Relaxed structures from a DFT study of the reaction C3H7Si* → C3H7* + Si* at a full inhibitor layer of trichloro(propyl)silane (bound by Si(nPr)Cl3 → SiC3H7* + 3 Cl*; 2.0 per nm²) on bare Mo(110)

They can include metastable forms and reference structures, such as a clean host or a free molecule. Learned potentials proposed many of the starting structures, and made any amorphous part.

A slab (C9Cl9H21Mo88Si3), relaxed in r2SCAN+rVV10 with the first 44 atoms held:
130
Lattice="12.9631 0 0 -6.1003 11.8623 0 0 0 30" pbc="T T F"
Mo 6.482 0 6
Mo 9.15 0.539 6
Mo 11.819 1.078 6
Mo 1.525 1.618 6
Mo 4.194 2.157 6
Mo 6.863 2.696 6
Mo 9.532 3.235 6
Mo -0.762 3.774 6
Mo 1.906 4.314 6
Mo 4.575 4.853 6
Mo 7.244 5.392 6
Mo -3.05 5.931 6
Mo -0.381 6.47 6
Mo 2.288 7.01 6
Mo 4.957 7.549 6
Mo 7.625 8.088 6
Mo -2.669 8.627 6
Mo 0 9.166 6
Mo 2.669 9.706 6
Mo 5.338 10.245 6
Mo -4.957 10.784 6
Mo -2.288 11.323 6
Mo 0 0 8.223
Mo 2.669 0.539 8.223
Mo 5.338 1.078 8.223
Mo 8.007 1.618 8.223
Mo 10.676 2.157 8.223
Mo 0.381 2.696 8.223
Mo 3.05 3.235 8.223
Mo 5.719 3.774 8.223
Mo 8.388 4.314 8.223
Mo -1.906 4.853 8.223
Mo 0.763 5.392 8.223
Mo 3.431 5.931 8.223
Mo 6.1 6.47 8.223
Mo 8.769 7.01 8.223
Mo -1.525 7.549 8.223
Mo 1.144 8.088 8.223
Mo 3.813 8.627 8.223
Mo 6.482 9.166 8.223
Mo -3.813 9.706 8.223
Mo -1.144 10.245 8.223
Mo 1.525 10.784 8.223
Mo 4.194 11.323 8.223
Mo 9.168 0.499 10.432
Mo 11.817 1.098 10.415
Mo 1.536 1.609 10.449
Mo 6.873 2.672 10.427
Mo 9.54 3.273 10.438
Mo 4.575 4.852 10.388
Mo 9.897 5.929 10.45
Mo -0.389 6.434 10.438
Mo 2.278 7.036 10.426
Mo -2.66 8.611 10.41
Mo -0.016 9.205 10.432
Mo -4.958 10.783 10.422
Mo 4.176 2.152 10.483
Mo -0.747 3.778 10.452
Mo 1.898 4.315 10.451
Mo 7.25 5.393 10.451
Mo 4.976 7.55 10.495
Mo 7.614 8.103 10.469
Mo 2.691 9.717 10.478
Mo 5.338 10.239 10.55
Mo -2.281 11.322 10.529
Mo 0.364 11.849 10.48
Mo 8.039 1.663 12.516
Mo 10.652 2.144 12.547
Mo -1.501 7.556 12.549
Mo 1.109 8.044 12.521
Mo -0.014 0.129 12.637
Mo 2.599 0.527 12.599
Mo 0.371 2.76 12.578
Mo 5.734 3.821 12.579
Mo 3.41 5.882 12.578
Mo 8.781 6.938 12.567
Mo 6.565 9.188 12.644
Mo -3.75 9.608 12.643
Mo 3.103 3.18 12.657
Mo 8.356 4.256 12.693
Mo -1.908 4.862 12.722
Mo 0.793 5.456 12.69
Mo 6.042 6.517 12.668
Mo -1.15 10.189 12.666
Mo 1.531 10.776 12.663
Mo 4.193 11.397 12.664
Mo 5.466 1.136 12.862
Mo 3.692 8.569 12.878
Si 6.931 2.777 14.426
Si 4.518 4.802 14.444
Si 2.226 6.93 14.43
Cl -5.15 10.56 14.497
Cl 11.428 0.873 14.585
Cl 3.444 1.577 14.647
Cl -0.246 4.21 14.59
Cl 9.395 5.499 14.599
Cl 5.608 8.081 14.623
Cl -2.253 8.861 14.589
Cl 3.137 10.337 14.629
Cl -0.083 11.253 14.626
H 8.599 0.952 16.045
H 9.355 2.52 16.165
H -0.146 7.527 16.168
H 0.888 8.933 16.164
C 7.203 2.583 16.285
C 4.472 4.645 16.325
C 1.952 7.055 16.294
C 8.547 1.907 16.578
H 4.77 3.617 16.554
H 3.431 4.735 16.648
C 0.754 7.95 16.627
H 6.381 1.986 16.699
H 6.372 5.619 16.696
H 1.783 6.051 16.698
H 7.164 3.564 16.77
H 2.862 7.441 16.766
H 4.989 6.646 16.952
C 5.354 5.627 17.101
C 8.769 1.683 18.068
C 0.547 8.108 18.127
H 9.733 1.204 18.253
H -0.314 8.744 18.342
H 7.989 1.043 18.488
H 8.752 2.63 18.613
C 5.381 5.307 18.59
H 0.377 7.139 18.603
H 1.424 8.56 18.597
H 5.772 4.302 18.767
H 4.375 5.348 19.013
H 6.007 6.013 19.139
